Relaxed structures: Fm-3m CaF2(110) on Pmc21 AlGaN2(100) [wurtzite (11-20)]

4 cells of CaF2(110) on 3 of AlGaN2(100), with [1-10] along [01-1]; the film is strained by +4.3% and −4.5% in the plane and +0.7% along its normal. The learned potential PET-MAD placed the film on the substrate, for up to three pairs of terminations. DFT then relaxed up to 6 Å on each side of the interface, with the rest of the substrate held and the rest of the film rigid, and the same atoms of each slab alone.

The interface (36 Al, 40 Ca, 80 F, 36 Ga and 72 N atoms), relaxed in r2SCAN+rVV10:
264
Lattice="5.0877 5.4351 0 -10.1755 5.4351 0 0 0 50.4" pbc="T T F"
N 0.616 0.947 6.792
N -7.017 4.485 6.792
N -1.93 4.485 6.792
N 3.158 4.485 6.792
N -4.472 6.382 6.792
N 0.616 6.382 6.792
Ga -5.208 4.695 6.972
Ga -0.12 4.695 6.972
Ga -7.752 6.171 6.972
Ga -2.664 6.171 6.972
Ga 2.424 6.171 6.972
Ga -5.208 10.13 6.972
N -1.884 1.845 8.324
Al 0.004 1.836 8.3
N -4.431 3.588 8.326
Al -2.543 3.597 8.299
N 0.656 3.588 8.326
Al 2.545 3.597 8.299
N -6.972 7.28 8.324
Al -5.084 7.271 8.3
N -1.884 7.28 8.324
Al 0.004 7.271 8.3
N -4.432 9.024 8.326
Al -2.543 9.032 8.299
N 0.579 0.953 9.902
N -7.054 4.481 9.901
Ga -5.092 4.528 9.925
N -1.966 4.481 9.901
Ga -0.004 4.528 9.925
N 3.122 4.481 9.901
Ga -7.635 6.341 9.925
Ga -2.547 6.341 9.925
Ga 2.541 6.341 9.925
N -4.509 6.388 9.902
N 0.579 6.388 9.902
Ga -5.092 9.963 9.925
N -1.894 1.85 11.475
Al -0.002 1.818 11.476
N -4.438 3.585 11.475
Al -2.546 3.617 11.476
N 0.649 3.585 11.475
Al 2.541 3.617 11.476
N -6.981 7.285 11.475
Al -5.09 7.253 11.476
N -1.894 7.285 11.475
Al -0.002 7.253 11.476
N -4.438 9.02 11.475
Al -2.546 9.052 11.476
N 0.58 0.944 13.044
N -7.051 4.491 13.044
Ga -5.09 4.52 13.044
N -1.963 4.491 13.044
Ga -0.002 4.52 13.044
N 3.124 4.491 13.044
Ga -7.634 6.35 13.044
N -4.507 6.379 13.044
Ga -2.546 6.35 13.044
N 0.58 6.379 13.044
Ga 2.542 6.35 13.044
Ga -5.09 9.955 13.044
Al 0 1.816 14.615
N -1.889 1.854 14.615
N -4.433 3.581 14.615
Al -2.544 3.619 14.615
N 0.655 3.581 14.615
Al 2.544 3.619 14.615
N -6.977 7.289 14.615
Al -5.088 7.251 14.615
N -1.889 7.289 14.615
Al 0 7.251 14.615
N -4.433 9.017 14.615
Al -2.544 9.054 14.615
N 0.58 0.944 16.186
N -7.051 4.491 16.186
Ga -5.09 4.52 16.186
N -1.963 4.491 16.186
Ga -0.002 4.52 16.186
N 3.124 4.491 16.186
Ga -7.634 6.35 16.186
N -4.507 6.379 16.186
Ga -2.546 6.35 16.186
N 0.58 6.379 16.186
Ga 2.542 6.35 16.186
Ga -5.09 9.955 16.186
Al 0 1.816 17.756
N -1.889 1.854 17.756
N -4.433 3.581 17.756
Al -2.544 3.619 17.756
N 0.655 3.581 17.756
Al 2.544 3.619 17.756
N -6.977 7.289 17.756
Al -5.088 7.251 17.756
N -1.889 7.289 17.756
Al 0 7.251 17.756
N -4.433 9.017 17.756
Al -2.544 9.054 17.756
N 0.591 0.938 19.327
N -7.043 4.489 19.337
Ga -5.084 4.515 19.331
N -1.957 4.499 19.323
Ga 0.002 4.518 19.329
N 3.136 4.491 19.322
Ga -7.629 6.345 19.327
Ga 2.547 6.35 19.327
N -4.494 6.371 19.317
Ga -2.534 6.355 19.334
N 0.589 6.374 19.318
Ga -5.083 9.955 19.327
Al -0.002 1.816 20.892
N -1.892 1.854 20.889
N -4.44 3.588 20.907
Al -2.542 3.626 20.887
N 0.654 3.578 20.891
Al 2.542 3.613 20.881
Al -5.078 7.245 20.865
Al 0.005 7.246 20.883
N -6.971 7.277 20.9
N -1.89 7.288 20.914
N -4.429 9.018 20.905
Al -2.531 9.058 20.918
N 3.136 4.494 22.45
N 0.593 6.352 22.437
N 0.592 0.93 22.482
N -7.036 4.504 22.52
Ga -5.068 4.501 22.526
N -1.946 4.518 22.46
Ga 0.011 4.507 22.502
Ga -7.641 6.349 22.492
Ga 2.551 6.342 22.486
N -4.483 6.358 22.456
Ga -2.513 6.371 22.528
Ga -5.091 9.972 22.473
Al -5.199 7.408 23.766
Al -0.095 1.919 23.939
Al -2.521 3.47 23.882
Al 2.428 3.61 23.92
Al 0.017 7.3 23.915
N -1.888 1.791 24.014
N -4.363 3.551 24.026
N 0.634 3.572 24.035
N -6.978 7.337 24.016
N -4.435 9.007 24.036
Al -2.588 9.007 24.023
N -1.836 7.313 24.078
F 0.517 6.531 25.532
F 0.388 1.191 25.606
F -2.038 4.053 25.58
F 2.867 4.306 25.575
F -7.617 4.623 25.605
Ca -5.084 9.857 26.085
Ca -1.743 6.223 26.154
Ca -7.619 6.948 26.155
Ca -4.18 3.598 26.307
F -3.966 5.846 26.257
F -5.715 7.836 26.671
F -1.048 8.242 26.706
Ca 1.721 5.317 27.472
F -3.043 2.239 27.821
F 1.472 2.909 27.767
F -0.509 4.932 27.823
F 3.964 5.675 27.828
Ca -0.78 2.573 27.906
F -4.193 9.224 28.103
F -6.973 6.11 28.161
Ca -4.661 6.659 28.224
Ca -7.096 3.843 28.334
F -4.872 4.38 28.336
F -2.465 6.95 28.286
F 0.123 1.553 29.871
F -1.645 3.545 29.887
F 2.668 4.222 29.923
F 0.887 6.291 29.905
Ca -3.91 3.198 30.038
Ca -1.364 5.915 30.005
Ca -7.799 7.339 29.993
F -5.544 7.7 30.018
Ca -5.278 10.066 29.972
F -8.098 4.955 30.139
F -3.613 5.571 30.14
F -1.069 8.265 30.103
F -3.026 2.2 31.939
Ca -0.764 2.544 31.939
F 1.498 2.89 31.938
Ca -7.124 3.903 31.939
F -4.862 4.249 31.938
F -0.482 4.917 31.939
Ca 1.779 5.262 31.939
F 4.042 5.608 31.938
F -6.842 6.276 31.939
Ca -4.58 6.621 31.939
F -2.318 6.967 31.938
F -4.298 8.994 31.939
F 0.154 1.52 33.871
Ca -3.944 3.224 33.872
F -1.682 3.57 33.87
F 2.698 4.238 33.871
F -8.042 4.928 33.87
F -3.662 5.597 33.871
Ca -1.4 5.941 33.872
F 0.862 6.287 33.87
Ca -7.76 7.3 33.872
F -5.498 7.646 33.87
F -1.118 8.314 33.871
Ca -5.216 10.018 33.872
F -3.026 2.2 35.804
Ca -0.764 2.544 35.804
F 1.498 2.89 35.803
Ca -7.124 3.903 35.804
F -4.862 4.249 35.803
F -0.482 4.917 35.804
Ca 1.779 5.262 35.804
F 4.042 5.608 35.803
F -6.842 6.276 35.804
Ca -4.58 6.621 35.804
F -2.318 6.967 35.803
F -4.298 8.994 35.804
F 0.154 1.52 37.736
Ca -3.944 3.224 37.737
F -1.682 3.57 37.735
F 2.698 4.238 37.736
F -8.042 4.928 37.735
F -3.662 5.597 37.736
Ca -1.4 5.941 37.737
F 0.862 6.287 37.735
Ca -7.76 7.3 37.737
F -5.498 7.646 37.735
F -1.118 8.314 37.736
Ca -5.216 10.018 37.737
Ca -0.763 2.544 39.647
Ca -7.122 3.903 39.647
Ca 1.781 5.261 39.647
Ca -4.578 6.62 39.647
F -3.026 2.198 39.681
F 1.504 2.887 39.681
F -4.856 4.246 39.681
F -0.483 4.916 39.681
F 4.048 5.605 39.681
F -6.842 6.275 39.681
F -2.312 6.963 39.681
F -4.298 8.992 39.681
F 0.165 1.521 41.581
F -1.689 3.571 41.583
F 2.708 4.238 41.581
F -8.049 4.93 41.583
F -3.651 5.597 41.581
F 0.855 6.288 41.583
F -5.505 7.647 41.583
F -1.107 8.315 41.581
Ca -3.942 3.223 41.698
Ca -1.398 5.94 41.698
Ca -7.758 7.299 41.698
Ca -5.214 10.017 41.698
Ca -0.759 2.544 43.365
Ca -7.118 3.903 43.365
Ca 1.785 5.261 43.365
Ca -4.574 6.62 43.365
F -2.975 2.12 43.567
F 1.459 2.968 43.566
F -4.901 4.327 43.566
F -0.431 4.837 43.567
F 4.003 5.686 43.566
F -6.79 6.196 43.567
F -2.357 7.045 43.566
F -4.247 8.914 43.567

The strained slab of Fm-3m CaF2(110) alone (40 Ca and 80 F atoms), relaxed in r2SCAN+rVV10:
120
Lattice="5.0877 5.4351 0 -10.1755 5.4351 0 0 0 30.72" pbc="T T F"
F 0.224 1.425 6.654
F -1.701 3.63 6.653
F 2.768 4.143 6.653
F -8.06 4.989 6.654
F -3.592 5.502 6.654
F 0.843 6.348 6.654
F -5.516 7.706 6.654
F -1.048 8.219 6.654
Ca -3.918 3.208 6.84
Ca -1.375 5.925 6.84
Ca -7.734 7.283 6.839
Ca -5.19 10.001 6.84
Ca -0.739 2.528 8.513
Ca -7.099 3.887 8.514
Ca 1.805 5.246 8.513
Ca -4.555 6.604 8.514
F -2.991 2.182 8.625
F 1.513 2.874 8.625
F -4.847 4.233 8.625
F -0.447 4.899 8.625
F 4.056 5.591 8.625
F -6.807 6.258 8.626
F -2.303 6.95 8.625
F -4.263 8.976 8.626
F 0.176 1.506 10.524
F -1.659 3.553 10.525
F 2.72 4.223 10.524
F -8.018 4.912 10.524
F -3.64 5.582 10.524
F 0.885 6.27 10.524
F -5.474 7.629 10.524
F -1.096 8.299 10.524
Ca -3.921 3.207 10.56
Ca -1.377 5.925 10.56
Ca -7.737 7.284 10.56
Ca -5.193 10.001 10.56
F -3.004 2.184 12.463
Ca -0.743 2.528 12.464
F 1.52 2.874 12.462
Ca -7.102 3.887 12.464
F -4.84 4.233 12.462
F -0.46 4.901 12.463
Ca 1.801 5.246 12.464
F 4.064 5.592 12.462
F -6.82 6.26 12.463
Ca -4.558 6.604 12.464
F -2.296 6.95 12.462
F -4.276 8.977 12.463
F 0.176 1.504 14.395
Ca -3.922 3.208 14.396
F -1.66 3.554 14.395
F 2.72 4.222 14.395
F -8.02 4.912 14.395
F -3.64 5.58 14.395
Ca -1.379 5.925 14.396
F 0.884 6.271 14.395
Ca -7.738 7.284 14.396
F -5.476 7.63 14.395
F -1.096 8.298 14.395
Ca -5.194 10.001 14.396
F -3.004 2.184 16.328
Ca -0.743 2.528 16.328
F 1.52 2.874 16.327
Ca -7.102 3.887 16.328
F -4.84 4.233 16.327
F -0.46 4.901 16.328
Ca 1.801 5.246 16.328
F 4.064 5.592 16.327
F -6.82 6.26 16.328
Ca -4.558 6.604 16.328
F -2.296 6.95 16.327
F -4.276 8.977 16.328
F 0.176 1.504 18.26
Ca -3.922 3.208 18.261
F -1.66 3.554 18.259
F 2.72 4.222 18.26
F -8.02 4.912 18.259
F -3.64 5.58 18.26
Ca -1.379 5.925 18.261
F 0.884 6.271 18.259
Ca -7.738 7.284 18.261
F -5.476 7.63 18.259
F -1.096 8.298 18.26
Ca -5.194 10.001 18.261
F -3.004 2.182 20.205
Ca -0.741 2.528 20.171
F 1.526 2.871 20.205
Ca -7.1 3.887 20.171
F -4.833 4.23 20.205
F -0.461 4.9 20.205
Ca 1.803 5.245 20.171
F 4.07 5.589 20.205
F -6.82 6.259 20.205
Ca -4.556 6.604 20.171
F -2.29 6.947 20.205
F -4.276 8.976 20.205
F 0.187 1.505 22.105
F -1.667 3.555 22.107
F 2.731 4.222 22.105
F -8.027 4.914 22.107
F -3.629 5.581 22.105
F 0.877 6.272 22.107
F -5.483 7.631 22.107
F -1.085 8.299 22.105
Ca -3.92 3.207 22.222
Ca -1.376 5.924 22.222
Ca -7.736 7.283 22.222
Ca -5.192 10.001 22.222
Ca -0.737 2.528 23.889
Ca -7.096 3.887 23.889
Ca 1.807 5.245 23.889
Ca -4.553 6.604 23.889
F -2.953 2.104 24.091
F 1.481 2.952 24.09
F -4.879 4.311 24.09
F -0.409 4.821 24.091
F 4.025 5.67 24.09
F -6.768 6.18 24.091
F -2.335 7.029 24.09
F -4.225 8.898 24.091

The interface (36 Al, 40 Ca, 80 F, 36 Ga and 72 N atoms), relaxed in r2SCAN+rVV10:
264
Lattice="5.0877 5.4351 0 -10.1755 5.4351 0 0 0 50.4" pbc="T T F"
N -1.853 1.844 6.764
N -4.398 3.591 6.764
N 0.689 3.591 6.764
N -6.941 7.279 6.764
N -1.854 7.279 6.764
N -4.398 9.027 6.764
Al -0.094 1.993 6.976
Al -2.639 3.441 6.979
Al 2.449 3.441 6.979
Al -5.182 7.428 6.976
Al -0.094 7.428 6.976
Al -2.639 8.876 6.979
N 0.597 0.937 8.332
N -7.035 4.497 8.334
Ga -5.078 4.534 8.282
N -1.947 4.497 8.334
Ga 0.01 4.534 8.282
N 3.14 4.497 8.334
Ga -7.622 6.335 8.281
Ga -2.534 6.335 8.281
Ga 2.554 6.335 8.281
N -4.49 6.372 8.332
N 0.597 6.372 8.332
Ga -5.078 9.969 8.282
N -1.893 1.841 9.898
Al 0.003 1.819 9.923
N -4.438 3.593 9.898
Al -2.542 3.615 9.924
N 0.65 3.593 9.898
Al 2.546 3.615 9.924
N -6.981 7.277 9.898
Al -5.085 7.254 9.923
N -1.893 7.277 9.898
Al 0.003 7.254 9.923
N -4.438 9.028 9.898
Al -2.542 9.05 9.924
N 0.588 0.94 11.476
N -7.043 4.494 11.476
Ga -5.084 4.521 11.472
N -1.956 4.494 11.476
Ga 0.004 4.521 11.472
N 3.132 4.494 11.476
Ga -7.629 6.348 11.472
Ga -2.541 6.348 11.472
Ga 2.547 6.348 11.472
N -4.5 6.375 11.476
N 0.588 6.375 11.476
Ga -5.084 9.956 11.472
Al 0 1.816 13.041
N -1.889 1.854 13.041
N -4.433 3.581 13.041
Al -2.544 3.619 13.041
N 0.655 3.581 13.041
Al 2.544 3.619 13.041
N -6.977 7.289 13.041
Al -5.088 7.251 13.041
N -1.889 7.289 13.041
Al 0 7.251 13.041
N -4.433 9.017 13.041
Al -2.544 9.054 13.041
N 0.58 0.944 14.612
N -7.051 4.491 14.612
Ga -5.09 4.52 14.612
N -1.963 4.491 14.612
Ga -0.002 4.52 14.612
N 3.124 4.491 14.612
Ga -7.634 6.35 14.612
N -4.507 6.379 14.612
Ga -2.546 6.35 14.612
N 0.58 6.379 14.612
Ga 2.542 6.35 14.612
Ga -5.09 9.955 14.612
Al 0 1.816 16.183
N -1.889 1.854 16.183
N -4.433 3.581 16.183
Al -2.544 3.619 16.183
N 0.655 3.581 16.183
Al 2.544 3.619 16.183
N -6.977 7.289 16.183
Al -5.088 7.251 16.183
N -1.889 7.289 16.183
Al 0 7.251 16.183
N -4.433 9.017 16.183
Al -2.544 9.054 16.183
N 0.58 0.944 17.753
N -7.051 4.491 17.753
Ga -5.09 4.52 17.753
N -1.963 4.491 17.753
Ga -0.002 4.52 17.753
N 3.124 4.491 17.753
Ga -7.634 6.35 17.753
N -4.507 6.379 17.753
Ga -2.546 6.35 17.753
N 0.58 6.379 17.753
Ga 2.542 6.35 17.753
Ga -5.09 9.955 17.753
N -1.89 1.848 19.332
Al 0.001 1.819 19.329
N -4.432 3.582 19.327
Al -2.543 3.617 19.328
N 0.651 3.589 19.334
Al 2.543 3.622 19.327
N -6.982 7.29 19.321
Al -5.09 7.252 19.319
N -1.888 7.279 19.324
Al 0.003 7.251 19.328
N -4.437 9.022 19.318
Al -2.544 9.048 19.316
N 0.574 0.956 20.902
N -7.046 4.492 20.865
Ga -5.089 4.521 20.895
N -1.96 4.477 20.903
Ga -0.004 4.523 20.899
N 3.118 4.494 20.899
Ga -7.64 6.342 20.878
Ga -2.549 6.336 20.884
N -4.504 6.374 20.87
N 0.59 6.381 20.902
Ga 2.549 6.353 20.9
Ga -5.093 9.963 20.879
N -4.413 8.996 22.423
Al 0.026 1.817 22.527
N -1.871 1.858 22.522
N -4.426 3.584 22.497
Al -2.552 3.624 22.511
N 0.657 3.596 22.523
Al 2.554 3.607 22.494
N -6.973 7.294 22.452
Al -5.089 7.25 22.461
N -1.863 7.286 22.452
Al 0.017 7.271 22.485
Al -2.527 9.04 22.452
Ga -5.212 4.666 23.922
Ga -0.133 4.677 23.899
Ga -7.631 6.193 23.875
Ga 2.483 6.189 23.9
Ga -2.691 6.348 23.891
Ga -5.071 10.01 23.887
N 0.663 0.903 24.001
N -7.042 4.446 23.958
N 3.209 4.469 24.005
N -1.979 4.568 24.004
N -4.527 6.39 23.972
N 0.627 6.383 24.027
F -4.567 9.326 25.734
F -7.103 6.687 25.807
F -2.311 6.971 25.792
F -4.863 4.146 25.878
F -2.933 2.277 26.235
Ca -0.057 7.279 26.185
Ca -6.825 8.964 26.224
F 1.169 3.099 26.29
Ca -2.631 4.499 26.283
Ca -9.342 6.315 26.344
F -0.491 5.071 26.404
F 3.818 5.736 26.467
Ca -3.43 8.125 27.779
F -8.232 5.047 27.933
Ca -5.97 5.403 27.905
F -3.71 5.768 27.925
F -5.679 7.767 27.923
F -1.183 8.476 27.934
Ca -2.167 1.329 28.225
Ca 0.38 4.062 28.222
F 2.604 4.373 28.245
F 0.691 6.455 28.211
F 0.084 1.737 28.298
F -1.88 3.668 28.253
F -5.083 4.41 29.928
F -6.865 6.41 29.93
F -2.544 7.113 29.942
F -4.321 9.14 29.94
Ca -2.819 4.755 30.049
Ca -0.288 7.47 30.028
Ca -6.578 8.786 30.036
F -3.122 2.383 30.11
F 1.346 3.004 30.12
F -0.562 5.105 30.084
F 3.873 5.716 30.092
Ca -9.133 6.066 30.06
Ca -2.159 1.332 31.96
F 0.104 1.679 31.958
F -1.876 3.705 31.959
Ca 0.385 4.05 31.96
F 2.648 4.396 31.958
F -8.236 5.064 31.959
Ca -5.974 5.409 31.96
F -3.712 5.755 31.958
F 0.668 6.423 31.959
F -5.692 7.782 31.959
Ca -3.43 8.126 31.96
F -1.168 8.472 31.958
F -3.076 2.358 33.891
F 1.304 3.026 33.891
F -5.056 4.385 33.891
Ca -2.795 4.729 33.892
F -0.532 5.075 33.891
F 3.848 5.744 33.891
Ca -9.154 6.088 33.892
F -6.892 6.434 33.891
F -2.512 7.102 33.891
Ca -0.251 7.447 33.892
Ca -6.61 8.806 33.892
F -4.348 9.152 33.891
Ca -2.159 1.332 35.825
F 0.104 1.679 35.823
F -1.876 3.705 35.824
Ca 0.385 4.05 35.825
F 2.648 4.396 35.823
F -8.236 5.064 35.824
Ca -5.974 5.409 35.825
F -3.712 5.755 35.823
F 0.668 6.423 35.824
F -5.692 7.782 35.824
Ca -3.43 8.126 35.825
F -1.168 8.472 35.823
F -3.076 2.358 37.756
F 1.304 3.026 37.756
F -5.056 4.385 37.756
Ca -2.795 4.729 37.757
F -0.532 5.075 37.756
F 3.848 5.744 37.756
Ca -9.154 6.088 37.757
F -6.892 6.434 37.756
F -2.512 7.102 37.756
Ca -0.251 7.447 37.757
Ca -6.61 8.806 37.757
F -4.348 9.152 37.756
Ca -2.157 1.332 39.667
F 0.11 1.675 39.701
F -1.876 3.704 39.701
Ca 0.387 4.05 39.667
F 2.654 4.393 39.701
F -8.236 5.063 39.701
Ca -5.972 5.408 39.667
F -3.706 5.752 39.701
F 0.667 6.422 39.701
F -5.692 7.78 39.701
Ca -3.428 8.126 39.667
F -1.162 8.469 39.701
F -3.083 2.359 41.604
F 1.314 3.027 41.602
F -5.045 4.385 41.602
F -0.539 5.077 41.604
F 3.858 5.744 41.602
F -6.899 6.435 41.604
F -2.501 7.103 41.602
F -4.355 9.153 41.604
Ca -2.792 4.729 41.718
Ca -9.152 6.087 41.718
Ca -0.248 7.446 41.718
Ca -6.608 8.805 41.718
Ca -2.153 1.332 43.386
Ca 0.391 4.05 43.386
Ca -5.968 5.408 43.386
Ca -3.425 8.126 43.386
F 0.065 1.756 43.586
F -1.825 3.626 43.587
F 2.609 4.474 43.586
F -8.184 4.984 43.587
F -3.751 5.833 43.586
F 0.719 6.343 43.587
F -5.641 7.702 43.587
F -1.207 8.55 43.586
